Relaxed point defects in Ag2Ga3Mg2NaS8 (P2)

Each is one defect in a periodic cell, named by the atoms that it adds and removes. Nearby atoms may have rearranged, and its site needn't be the most stable one. Unless it was free, the lattice is the bulk crystal's, which may come from another functional.

Ga in place of one S atom (Ag8Ga13Mg8Na4S31, charge +1), relaxed in r2SCAN:
64
Lattice="0.0429 0 -11.469 0.0214 -10.8605 -5.7345 -11.4415 0 -5.7316" pbc="T T T"
Ga -9.755 -9.721 -21.447
S -7.32 -9.593 -18.592
S -9.901 -6.948 -18.477
Ga -8.511 -8.32 -17.17
Ga -2.806 -8.289 -17.219
Ga -11.393 -5.583 -17.239
Ga -5.645 -5.59 -17.231
S -7.119 -6.893 -15.984
S -9.776 -9.527 -15.757
S -4.003 -9.515 -15.755
S -4.398 -4.362 -15.787
S -10.146 -4.323 -15.826
S -7.188 -1.229 -15.468
Ag -11.367 -8.196 -14.351
Ag -5.669 -8.231 -14.365
Mg -2.804 -5.604 -14.362
Mg -8.493 -5.517 -14.418
Mg -5.628 -2.715 -14.36
Ga -8.499 -10.818 -14.319
Ga -2.807 -10.842 -14.293
Mg -11.389 -2.83 -14.292
Ag -0.096 -8.123 -14.212
Ga -8.663 -0.272 -14.019
S -4.175 -1.285 -13.09
S -6.837 -4.378 -12.991
S -7.313 -9.446 -12.909
S -1.205 -4.356 -12.936
S -1.535 -9.59 -12.814
S -9.968 -6.715 -12.841
S -9.907 -1.664 -12.826
S -4.173 -6.931 -12.725
Ga -8.704 -8.189 -11.593
Ag -0.067 -0.153 -11.556
Ga -5.641 -5.603 -11.5
Ga -11.41 -5.516 -11.499
Ga -2.804 -8.297 -11.442
Na -2.753 -2.724 -11.393
Ag -11.364 -0.212 -11.421
Ag -5.663 -0.136 -11.433
Na -8.349 -3.03 -11.274
S -7.166 -6.896 -10.298
S -1.397 -6.895 -10.246
S -4.065 -9.514 -10.019
S -4.423 -4.371 -10.021
S -10.2 -4.406 -9.931
S -7.156 -1.275 -9.766
S -1.293 -1.181 -9.729
Ag -5.813 -8.296 -8.643
Mg -8.512 -5.654 -8.618
Mg -2.856 -5.664 -8.612
Mg -5.663 -2.748 -8.601
Mg -11.386 -2.727 -8.542
S -4.228 -1.265 -7.38
S -9.921 -1.209 -7.301
S -1.585 -9.464 -7.201
S -6.929 -4.373 -7.222
S -1.297 -4.367 -7.198
S -4.278 -6.959 -6.997
Na -8.475 -2.751 -5.735
Na -2.814 -2.712 -5.714
Ag -5.75 -0.081 -5.738
S -1.383 -6.932 -4.53
S -1.431 -1.295 -4.006
Ga -2.855 -0.011 -2.861

Ga in place of one S atom (Ag8Ga13Mg8Na4S31, charge +3), relaxed in r2SCAN:
64
Lattice="0.0429 0 -11.469 0.0214 -10.8605 -5.7345 -11.4415 0 -5.7316" pbc="T T T"
Ga -10.723 -10.437 -20.816
S -7.213 -9.296 -18.662
S -9.947 -6.922 -18.444
Ga -2.843 -8.312 -17.207
Ga -5.661 -5.587 -17.22
Na -8.438 -2.794 -17.178
Ga -8.547 -8.239 -17.138
S -7.119 -6.893 -15.936
S -4.107 -9.596 -15.832
S -9.773 -9.533 -15.779
S -4.382 -4.404 -15.78
S -10.14 -4.345 -15.798
S -7.048 -1.301 -15.502
Mg -8.526 -5.55 -14.403
Ga -2.911 -10.84 -14.324
Ag -5.686 -8.301 -14.344
Mg -2.805 -5.631 -14.343
Mg -11.384 -2.888 -14.321
Mg -5.556 -2.837 -14.346
Ag -0.04 -8.157 -14.248
Ga -7.892 -0.378 -13.732
S -9.965 -1.117 -13.235
S -4.17 -1.313 -13.112
S -7.274 -9.64 -12.861
S -1.642 -9.537 -12.889
S -1.235 -4.353 -12.919
S -6.95 -4.324 -12.935
S -9.986 -6.891 -12.798
S -4.254 -6.913 -12.738
Ga -8.266 -7.967 -11.872
Ag -5.809 -0.194 -11.625
Ga -2.848 -8.243 -11.461
Ga 0.014 -5.572 -11.494
Ga -5.639 -5.516 -11.509
Na -8.695 -2.831 -11.465
Na -2.742 -2.698 -11.389
S -7.133 -6.894 -10.267
S -1.429 -6.887 -10.244
S -4.043 -9.553 -10.069
S -10.201 -4.421 -9.978
S -4.411 -4.346 -10.032
S -7.219 -1.315 -9.902
S -1.267 -1.162 -9.704
Ag 0.006 -8.262 -8.682
Ag -5.552 -8.164 -8.716
Mg -5.753 -2.79 -8.674
Ga -8.575 -0.042 -8.658
Mg -8.574 -5.638 -8.593
Mg -2.845 -5.63 -8.601
Mg -11.427 -2.785 -8.571
S -4.234 -1.382 -7.464
S -9.886 -1.34 -7.369
S -1.634 -9.473 -7.216
S -6.954 -4.401 -7.225
S -1.212 -4.397 -7.185
S -4.241 -6.903 -6.969
Ga 0.001 -5.602 -5.705
Na -2.824 -2.769 -5.737
Ag -5.568 -0.19 -5.738
Ag -0.035 -0.056 -5.681
S -1.441 -6.96 -4.502
S -1.428 -1.315 -4.056
Ga -2.847 -0.037 -2.89
Ag -0.149 -0.219 -0.338

Ga in place of one S atom (Ag8Ga13Mg8Na4S31, charge -1), relaxed in r2SCAN:
64
Lattice="0.0429 0 -11.469 0.0214 -10.8605 -5.7345 -11.4415 0 -5.7316" pbc="T T T"
Ga -9.984 -9.599 -21.393
S -7.275 -9.619 -18.587
S -9.986 -7.013 -18.508
Ga -11.388 -5.629 -17.252
Ga -8.524 -8.354 -17.232
Ga -2.804 -8.254 -17.22
Ga -5.688 -5.575 -17.229
S -7.163 -6.878 -16.005
S -9.782 -9.555 -15.787
S -3.978 -9.548 -15.79
S -10.156 -4.353 -15.837
S -4.398 -4.375 -15.788
S -7.048 -1.438 -15.517
Ag -5.595 -8.178 -14.47
Ag -0.199 -8.283 -14.414
Mg -8.527 -5.531 -14.38
Ga -8.585 -0.177 -14.37
Ga -8.509 -10.836 -14.319
Ag -11.277 -8.147 -14.336
Mg -2.824 -5.599 -14.336
Mg -11.365 -2.807 -14.311
Mg -5.564 -2.784 -14.305
S -4.147 -1.288 -13.066
S -7.209 -9.456 -13.042
S -6.825 -4.406 -12.96
S -9.81 -1.6 -13.005
S -1.189 -4.364 -12.948
S -1.587 -9.595 -12.814
S -9.899 -6.76 -12.76
S -4.189 -6.922 -12.703
Ga -8.589 -8.44 -11.488
Ga -11.389 -5.557 -11.506
Ag -11.32 -0.277 -11.547
Ag -0.229 -0.049 -11.487
Ga -2.843 -8.334 -11.437
Ga -5.661 -5.623 -11.444
Na -8.431 -3.01 -11.363
Na -2.783 -2.819 -11.438
Ag -5.707 -0.173 -11.403
S -7.134 -6.904 -10.26
S -1.415 -6.919 -10.244
S -4.128 -9.536 -10.024
S -4.412 -4.381 -9.995
S -10.212 -4.386 -9.93
S -7.208 -1.358 -9.767
S -1.425 -1.342 -9.753
Ga -2.852 -10.855 -8.611
Ag -5.806 -8.267 -8.586
Mg -8.57 -5.711 -8.631
Mg -2.824 -5.657 -8.595
Mg -5.681 -2.775 -8.593
Ga -2.825 -0.036 -8.563
Mg -11.389 -2.682 -8.535
S -4.249 -1.297 -7.377
S -1.625 -9.395 -7.267
S -9.999 -1.122 -7.268
S -6.985 -4.39 -7.239
S -1.249 -4.363 -7.213
S -4.293 -6.918 -6.992
Na -8.539 -2.732 -5.774
Ag -5.835 -0.125 -5.761
Na -2.801 -2.734 -5.719
S -1.517 -6.796 -4.548
S -1.425 -1.259 -4.041

Ga in place of one S atom (Ag8Ga13Mg8Na4S31, charge -3), relaxed in r2SCAN:
64
Lattice="0.0429 0 -11.469 0.0214 -10.8605 -5.7345 -11.4415 0 -5.7316" pbc="T T T"
Ga -9.548 -8.862 -20.87
S -7.147 -9.61 -18.374
S -10.045 -6.995 -18.269
Ga -2.828 -8.284 -17.255
Ga -5.713 -5.592 -17.258
Ga -8.517 -8.322 -17.145
Ga -11.371 -5.592 -17.086
S -7.141 -6.841 -15.924
S -4.423 -4.34 -15.831
S -9.765 -9.584 -15.728
S -3.972 -9.522 -15.733
S -10.138 -4.25 -15.727
S -7.166 -1.365 -15.546
Ag -0.487 -8.552 -14.738
Ag -5.613 -8.178 -14.386
Mg -2.777 -5.512 -14.351
Mg -5.631 -2.719 -14.399
Ag -11.375 -8.262 -14.307
Mg -8.502 -5.48 -14.327
Mg -11.365 -2.686 -14.27
Ga -8.601 -0.003 -14.307
S -7.234 -9.547 -13.071
S -4.185 -1.303 -13.118
S -6.772 -4.33 -12.991
S -9.768 -1.523 -12.966
S -1.167 -4.348 -12.872
S -1.58 -9.596 -12.771
S -4.089 -6.868 -12.764
S -9.944 -6.771 -12.82
Ga -8.803 -8.637 -11.591
Ga -11.404 -5.562 -11.55
Ga -5.535 -5.535 -11.468
Ag -11.315 -0.263 -11.481
Ga -2.836 -8.297 -11.425
Na -8.465 -3.102 -11.358
Na -2.676 -2.637 -11.444
Ag -5.603 -0.226 -11.287
Ag -11.052 -10.304 -11.107
S -6.98 -6.887 -10.484
S -1.467 -6.899 -10.14
S -4.112 -9.497 -9.986
S -4.284 -4.254 -10.026
S -10.233 -4.486 -9.932
S -7.198 -1.461 -9.788
S -1.291 -1.176 -9.787
Mg -8.742 -6.251 -8.849
Ga -2.834 -10.853 -8.597
Ag -6.015 -8.244 -8.632
Mg -2.865 -5.609 -8.559
Mg -5.703 -2.865 -8.572
Ga -8.531 -0.094 -8.591
Ga -2.783 -0.052 -8.556
Mg -11.364 -2.748 -8.533
S -4.269 -1.303 -7.407
S -7.024 -4.56 -7.341
S -10.014 -1.194 -7.293
S -1.258 -4.301 -7.225
S -1.593 -9.547 -7.144
S -4.322 -6.959 -7.03
Na -8.507 -2.818 -5.855
Na -2.825 -2.708 -5.736
Ag -5.798 -0.101 -5.723
S -1.598 -6.733 -4.629
S -1.433 -1.31 -4.028

Ga in place of one S atom (Ag8Ga13Mg8Na4S31, charge +2, atomic moments summing to 0.6 μB), loosely relaxed in r2SCAN:
64
Lattice="0.0429 0 -11.469 0.0214 -10.8605 -5.7345 -11.4415 0 -5.7316" pbc="T T T"
Ga -10.618 -10.214 -20.906
S -7.166 -9.285 -18.649
S -9.93 -6.907 -18.442
Ga -2.84 -8.295 -17.217
Ga -5.675 -5.58 -17.223
Ga -8.542 -8.256 -17.14
Na -8.443 -2.788 -17.116
S -4.09 -9.599 -15.853
S -7.118 -6.896 -15.941
S -9.762 -9.558 -15.788
S -4.386 -4.409 -15.772
S -10.108 -4.398 -15.736
S -6.947 -1.274 -15.531
Ga -2.863 -10.836 -14.364
Ag -5.662 -8.302 -14.365
Ag -11.356 -8.201 -14.383
Mg -11.357 -2.838 -14.356
Mg -8.535 -5.685 -14.282
Mg -2.817 -5.62 -14.313
Mg -5.56 -2.863 -14.324
Ag -0.139 -8.061 -14.186
Ga -7.806 -0.365 -13.761
S -9.928 -1.008 -13.356
S -4.139 -1.337 -13.114
S -7.314 -9.567 -12.935
S -1.65 -9.549 -12.865
S -6.972 -4.331 -12.924
S -1.225 -4.347 -12.887
S -9.988 -6.948 -12.689
S -4.259 -6.922 -12.727
Ag -5.79 -0.218 -11.637
Ga -5.746 -5.61 -11.483
Ga 0.034 -5.575 -11.465
Na -8.75 -2.808 -11.501
Ga -8.689 -8.501 -11.403
Ga -2.869 -8.254 -11.447
Na -2.755 -2.707 -11.343
S -7.207 -6.951 -10.259
S -1.425 -6.904 -10.235
S -4.078 -9.573 -10.074
S -4.452 -4.398 -10.054
S -10.219 -4.415 -9.98
S -7.219 -1.345 -9.932
S -1.201 -1.093 -9.773
Ag -5.554 -8.083 -8.758
Mg -5.739 -2.802 -8.699
Mg -8.534 -5.634 -8.628
Mg -2.837 -5.606 -8.61
Mg -11.422 -2.791 -8.57
Ga -8.515 -0.044 -8.637
S -4.186 -1.394 -7.519
S -9.861 -1.362 -7.379
S -1.646 -9.445 -7.253
S -6.957 -4.361 -7.207
S -1.21 -4.338 -7.203
S -4.239 -6.883 -6.977
Ag -5.609 -0.08 -5.92
Ga 0.021 -5.607 -5.759
Na -2.841 -2.762 -5.725
Ag 0.008 -0.084 -5.703
S -1.47 -6.916 -4.514
S -1.414 -1.309 -4.065
Ga -2.851 -0.033 -2.908
Ag -0.102 -0.157 -0.393

Ga in place of one S atom (Ag8Ga13Mg8Na4S31, charge -2, atomic moments summing to 0.5 μB), relaxed in r2SCAN:
64
Lattice="0.0429 0 -11.469 0.0214 -10.8605 -5.7345 -11.4415 0 -5.7316" pbc="T T T"
Ga -10.041 -9.549 -21.379
S -7.239 -9.606 -18.534
S -9.986 -6.972 -18.425
Ga -8.516 -8.342 -17.209
Ga -2.788 -8.278 -17.227
Ga -11.379 -5.593 -17.195
Ga -5.692 -5.586 -17.234
S -7.158 -6.861 -15.972
S -9.777 -9.57 -15.787
S -3.969 -9.537 -15.771
S -4.405 -4.373 -15.796
S -10.155 -4.305 -15.78
S -7.077 -1.403 -15.508
Ag -5.616 -8.207 -14.44
Ag -0.178 -8.205 -14.356
Mg -8.528 -5.511 -14.351
Ga -8.621 -0.082 -14.373
Ag -11.303 -8.188 -14.337
Mg -2.811 -5.601 -14.347
Mg -5.588 -2.768 -14.337
Mg -11.369 -2.749 -14.285
S -4.158 -1.3 -13.092
S -7.245 -9.489 -13.046
S -6.814 -4.379 -12.958
S -9.793 -1.568 -12.987
S -1.19 -4.368 -12.942
S -1.581 -9.58 -12.815
S -9.908 -6.786 -12.781
S -4.177 -6.909 -12.717
Ga -11.389 -5.583 -11.53
Na -2.77 -2.79 -11.461
Ag -11.33 -0.269 -11.546
Ag -0.074 -0.049 -11.498
Ga -8.634 -8.482 -11.446
Ga -2.846 -8.329 -11.438
Ga -5.629 -5.594 -11.44
Na -8.439 -3.015 -11.351
Ag -5.659 -0.16 -11.398
S -7.105 -6.888 -10.309
S -1.427 -6.916 -10.221
S -4.144 -9.527 -10.028
S -10.213 -4.429 -9.955
S -4.373 -4.349 -9.991
S -7.163 -1.37 -9.796
S -1.436 -1.341 -9.766
Mg -8.595 -5.807 -8.66
Ga -2.864 -10.856 -8.624
Ag -5.852 -8.253 -8.602
Mg -2.825 -5.648 -8.582
Mg -5.682 -2.79 -8.58
Mg -11.415 -2.738 -8.601
Ga -8.527 -0.026 -8.61
Ga -2.807 -0.041 -8.564
S -9.982 -1.25 -7.388
S -4.257 -1.284 -7.376
S -1.622 -9.46 -7.251
S -7 -4.423 -7.253
S -1.246 -4.352 -7.213
S -4.288 -6.933 -6.996
Na -8.542 -2.728 -5.767
Ag -5.856 -0.124 -5.764
Na -2.825 -2.743 -5.738
S -1.517 -6.804 -4.561
S -1.452 -1.27 -4.068

Ga in place of one Na atom (Ag8Ga13Mg8Na3S32, charge +2), relaxed in r2SCAN:
64
Lattice="0.0429 0 -11.469 0.0214 -10.8605 -5.7345 -11.4415 0 -5.7316" pbc="T T T"
S -9.724 -9.615 -21.436
Ag -11.373 -8.276 -20.074
S -7.243 -9.53 -18.572
S -9.914 -6.895 -18.472
Ga -8.53 -8.265 -17.203
Ga -2.769 -8.288 -17.212
Ga -11.385 -5.589 -17.226
Ga -5.682 -5.588 -17.182
Na -8.529 -2.789 -17.192
S -7.15 -6.895 -15.93
S -9.817 -9.532 -15.835
S -4.015 -9.521 -15.778
S -10.169 -4.371 -15.73
S -4.505 -4.397 -15.649
S -7.124 -1.323 -15.523
Ag -5.682 -8.284 -14.353
Mg -8.599 -5.632 -14.333
Mg -2.813 -5.632 -14.335
Mg -11.396 -2.82 -14.264
Mg -5.651 -2.706 -14.272
Ga -8.42 -0.029 -14.278
S -4.128 -1.333 -13.074
S -7.331 -9.617 -12.973
S -1.117 -4.395 -13.029
S -1.603 -9.511 -12.904
S -9.769 -1.493 -12.905
S -9.94 -6.966 -12.698
S -4.289 -6.888 -12.714
S -7.111 -4.195 -12.742
Ga -11.414 -5.608 -11.551
Ga -8.548 -8.413 -11.469
Ga -2.853 -8.288 -11.465
Ga -8.553 -2.797 -11.464
Ag -5.625 -0.131 -11.472
Ag 0.038 -0.117 -11.507
Ga -5.697 -5.603 -11.397
Na -2.638 -2.768 -11.44
S -1.425 -6.889 -10.262
S -7.165 -6.96 -10.239
S -10.008 -4.195 -10.203
S -4.076 -9.527 -10.025
S -4.401 -4.362 -10.043
S -7.329 -1.49 -10.031
S -1.305 -1.257 -9.71
Mg -5.714 -2.827 -8.674
Ga -8.682 -0.032 -8.663
Ag -5.681 -8.244 -8.58
Ag 0.02 -8.239 -8.644
Mg -2.838 -5.657 -8.6
Mg -8.515 -5.626 -8.609
Ga -2.828 -0.027 -8.608
S -4.345 -1.269 -7.506
S -9.967 -1.331 -7.409
S -1.579 -9.517 -7.183
S -6.947 -4.37 -7.206
S -1.27 -4.357 -7.165
S -4.247 -6.895 -6.941
Ag -0.033 -0.118 -5.783
Na -3.018 -2.76 -5.748
Ag -5.699 -0.124 -5.722
S -1.382 -6.883 -4.491
S -1.506 -1.312 -4.144
Mg -0.009 -2.701 -2.932
Ga -2.843 -0.027 -2.871

Ga in place of one Na atom (Ag8Ga13Mg8Na3S32, charge +1, atomic moments summing to 0.7 μB), relaxed in r2SCAN:
64
Lattice="0.0429 0 -11.469 0.0214 -10.8605 -5.7345 -11.4415 0 -5.7316" pbc="T T T"
Ag -11.374 -8.273 -20.077
S -7.264 -9.516 -18.606
S -9.933 -6.902 -18.453
Ag -11.391 -0.132 -17.251
Ga -8.536 -8.277 -17.204
Ga -2.8 -8.315 -17.209
Ga -5.681 -5.591 -17.206
Na -8.535 -2.77 -17.187
S -7.145 -6.9 -15.954
S -9.805 -9.515 -15.799
S -4.031 -9.545 -15.765
S -10.163 -4.377 -15.734
S -4.46 -4.397 -15.71
S -7.11 -1.304 -15.539
Ag -5.681 -8.268 -14.36
Mg -8.579 -5.643 -14.329
Mg -2.822 -5.643 -14.331
Mg -11.383 -2.808 -14.262
Mg -5.656 -2.749 -14.316
Ga -8.455 -0.025 -14.31
S -4.143 -1.346 -13.115
S -1.182 -4.381 -12.966
S -9.789 -1.418 -12.983
S -7.324 -9.56 -12.935
S -1.584 -9.525 -12.9
S -7.003 -4.308 -12.866
S -9.963 -6.943 -12.693
S -4.256 -6.918 -12.708
Ga -8.562 -8.355 -11.464
Ga -2.834 -8.305 -11.464
Ga 0.04 -5.587 -11.481
Ag -5.608 -0.104 -11.527
Ga -5.695 -5.604 -11.449
Ga -8.52 -2.75 -11.414
Na -2.715 -2.759 -11.413
S -7.17 -6.926 -10.239
S -1.436 -6.896 -10.245
S -10.144 -4.318 -10.091
S -9.779 -9.589 -9.995
S -4.068 -9.535 -10.029
S -4.439 -4.369 -10.032
S -7.22 -1.316 -9.937
S -1.316 -1.269 -9.731
Mg -5.721 -2.787 -8.651
Ag -5.694 -8.246 -8.615
Ag 0.004 -8.24 -8.626
Mg -8.56 -5.625 -8.609
Mg -2.854 -5.644 -8.602
Ga -8.624 -0.001 -8.632
Ga -2.816 -0.038 -8.601
S -4.282 -1.3 -7.46
S -9.953 -1.325 -7.426
S -1.595 -9.535 -7.176
S -6.964 -4.367 -7.206
S -1.256 -4.384 -7.181
S -4.257 -6.916 -6.96
Ga -0.006 -5.623 -5.755
Ag -5.692 -0.119 -5.752
Ag 0.012 -0.121 -5.781
Na -2.93 -2.78 -5.741
S -1.441 -6.928 -4.486
S -1.467 -1.303 -4.127
Mg -0.015 -2.741 -2.9
Ga -2.839 -0.037 -2.882

Ga in place of one Ag atom (Ag7Ga13Mg8Na4S32, charge +2), loosely relaxed in r2SCAN:
64
Lattice="0.0429 0 -11.469 0.0214 -10.8605 -5.7345 -11.4415 0 -5.7316" pbc="T T T"
S -7.351 -9.558 -18.688
S -9.947 -6.941 -18.453
Ga -8.552 -8.325 -17.214
Ga -5.657 -5.624 -17.205
Ga -2.78 -8.252 -17.149
S -7.123 -6.964 -15.987
S -9.806 -9.535 -15.756
S -4.051 -9.547 -15.817
S -10.13 -4.395 -15.789
S -4.433 -4.396 -15.743
S -7.113 -1.288 -15.605
Ga -2.777 -10.798 -14.388
Mg -8.519 -5.641 -14.372
Mg -11.37 -2.81 -14.397
Ga -8.575 -10.795 -14.282
Ag -5.682 -8.279 -14.345
Ag 0.049 -8.232 -14.348
Mg -2.852 -5.64 -14.302
Mg -5.681 -2.77 -14.337
Ga -8.539 -0.126 -14.349
S -9.978 -1.327 -13.157
S -4.235 -1.298 -13.07
S -7.302 -9.543 -12.85
S -1.55 -9.533 -12.914
S -6.935 -4.397 -12.936
S -1.237 -4.397 -12.889
S -4.243 -6.967 -12.686
S -9.981 -6.87 -12.723
Ga -11.415 -10.831 -11.47
Ga -8.584 -8.253 -11.525
Ga -2.81 -8.324 -11.458
Ga -5.709 -5.624 -11.471
Ga 0.037 -5.629 -11.472
Na -8.554 -2.786 -11.486
Ag -11.417 -0.136 -11.478
Na -2.859 -2.81 -11.424
Ag -5.828 -0.166 -11.438
S -9.925 -9.591 -10.151
S -7.185 -6.964 -10.222
S -1.419 -6.938 -10.217
S -4.001 -9.564 -9.98
S -4.474 -4.411 -10
S -10.174 -4.345 -9.971
S -1.251 -1.15 -10.003
S -7.284 -1.325 -9.697
Ag -5.702 -8.308 -8.613
Ag 0.025 -8.242 -8.602
Mg -8.565 -5.651 -8.597
Mg -2.846 -5.647 -8.605
Mg -5.703 -2.779 -8.603
S -4.106 -1.338 -7.509
S -6.935 -4.413 -7.208
S -1.23 -4.346 -7.233
S -10.14 -1.157 -7.203
S -1.475 -9.587 -7.045
S -4.226 -6.966 -6.983
Na -8.537 -2.809 -5.77
Ag -5.569 -0.166 -5.791
Ga 0.019 -5.523 -5.735
Na -2.839 -2.787 -5.707
S -1.431 -6.865 -4.481
S -1.41 -1.318 -4.052
Ga -2.851 -0.128 -2.853
Mg -0.033 -2.809 -2.805

Ga in place of one Ag atom (Ag7Ga13Mg8Na4S32, charge +1, atomic moments summing to 0.7 μB), relaxed in r2SCAN:
64
Lattice="0.0429 0 -11.469 0.0214 -10.8605 -5.7345 -11.4415 0 -5.7316" pbc="T T T"
S -7.288 -9.55 -18.622
S -9.943 -6.939 -18.442
Ga -8.54 -8.319 -17.199
Ga -2.817 -8.277 -17.183
Ga -5.672 -5.606 -17.202
S -7.13 -6.937 -15.968
S -9.791 -9.542 -15.76
S -4.051 -9.548 -15.786
S -10.145 -4.38 -15.768
S -4.429 -4.392 -15.743
S -7.134 -1.308 -15.575
Ga -2.805 -10.857 -14.353
Mg -8.535 -5.631 -14.352
Mg -11.392 -2.795 -14.355
Ga -8.56 -10.85 -14.311
Ag -5.68 -8.274 -14.339
Ag 0.051 -8.259 -14.349
Mg -2.828 -5.641 -14.324
Mg -5.684 -2.775 -14.344
Ga -8.503 -0.075 -14.31
S -9.958 -1.309 -13.147
S -4.232 -1.307 -13.116
S -7.304 -9.543 -12.881
S -1.567 -9.541 -12.913
S -6.933 -4.385 -12.932
S -1.216 -4.388 -12.917
S -9.961 -6.907 -12.713
S -4.229 -6.937 -12.704
Ga -8.536 -8.267 -11.491
Ga -2.818 -8.317 -11.474
Ga -11.417 -5.576 -11.466
Ga -5.683 -5.599 -11.473
Ga 0.04 -5.613 -11.472
Na -8.556 -2.781 -11.481
Na -2.856 -2.803 -11.462
Ag -5.744 -0.18 -11.441
S -7.144 -6.928 -10.229
S -1.419 -6.934 -10.228
S -9.771 -9.527 -10.03
S -4.065 -9.547 -10.045
S -10.174 -4.371 -9.99
S -4.443 -4.393 -10
S -1.362 -1.248 -9.899
S -7.223 -1.324 -9.748
Ag -5.706 -8.295 -8.611
Ag 0.028 -8.264 -8.597
Mg -8.567 -5.661 -8.601
Mg -2.836 -5.65 -8.599
Mg -5.696 -2.78 -8.601
S -4.176 -1.33 -7.436
S -10.068 -1.221 -7.304
S -1.62 -9.542 -7.167
S -6.949 -4.404 -7.211
S -1.222 -4.372 -7.208
S -4.257 -6.936 -6.975
Na -8.553 -2.798 -5.773
Ag -5.66 -0.173 -5.77
Ga 0.015 -10.818 -5.717
Na -2.837 -2.793 -5.714
Ag 0.022 -0.139 -5.748
S -1.442 -6.907 -4.492
S -1.437 -1.304 -4.069
Mg -0.012 -2.79 -2.851
Ga -2.892 -0.077 -2.901

Ga in place of one Mg atom (Ag8Ga13Mg7Na4S32, charge -1), relaxed in r2SCAN:
64
Lattice="0.0429 0 -11.469 0.0214 -10.8605 -5.7345 -11.4415 0 -5.7316" pbc="T T T"
Ag -11.29 -8.199 -20.083
S -7.289 -9.552 -18.628
S -9.91 -6.906 -18.4
Ag -11.363 -0.162 -17.257
Ga -2.807 -8.358 -17.212
Ga -8.512 -8.29 -17.204
Ga -11.368 -5.648 -17.163
Na -8.571 -2.775 -17.15
Ga -5.502 -5.578 -17.034
S -7.096 -6.921 -15.937
S -9.737 -9.574 -15.787
S -4.04 -9.571 -15.77
S -10.164 -4.401 -15.698
S -4.237 -4.445 -15.539
S -7.111 -1.304 -15.534
Ag -11.402 -8.327 -14.38
Ag -5.688 -8.314 -14.336
Mg -8.549 -5.673 -14.339
Mg -5.637 -2.789 -14.345
Ga -8.533 -0.045 -14.341
Mg -2.671 -5.761 -14.246
S -9.943 -1.328 -13.151
S -4.209 -1.315 -13.102
S -6.941 -4.395 -12.981
S -7.342 -9.561 -12.9
S -1.543 -9.495 -12.942
S -1.146 -4.404 -12.897
S -10.002 -6.936 -12.753
S -4.219 -6.972 -12.705
Ga -2.823 -8.358 -11.474
Ga -8.58 -8.294 -11.482
Ga -5.73 -5.644 -11.52
Na -8.528 -2.794 -11.481
Na -2.819 -2.829 -11.462
Ag -5.721 -0.163 -11.458
S -7.194 -6.902 -10.288
S -10.49 -4.206 -10.344
S -1.441 -6.965 -10.236
S -9.792 -9.567 -10.055
S -4.093 -9.503 -10.004
S -4.509 -4.41 -10.046
S -7.131 -1.366 -9.769
S -1.414 -1.298 -9.848
Mg -2.978 -5.751 -8.686
Ag -5.799 -8.197 -8.631
Ga -8.547 -5.084 -8.593
Mg -0.01 -2.785 -8.601
Ga -8.556 -0.077 -8.609
Ga -2.785 -0.025 -8.614
Mg -5.615 -2.76 -8.53
S -1.407 -4.435 -7.393
S -9.973 -1.376 -7.446
S -4.154 -1.265 -7.367
S -1.605 -9.565 -7.181
S -4.277 -6.975 -6.929
S -6.623 -4.139 -6.819
Ga -0.146 -5.594 -5.912
Ag 0.022 -0.131 -5.773
Na -2.847 -2.864 -5.727
Ag -5.698 -0.117 -5.747
S -1.431 -6.978 -4.549
S -1.508 -1.258 -4.117
Mg -0.065 -2.767 -2.946
Ga -2.889 -0.032 -2.867
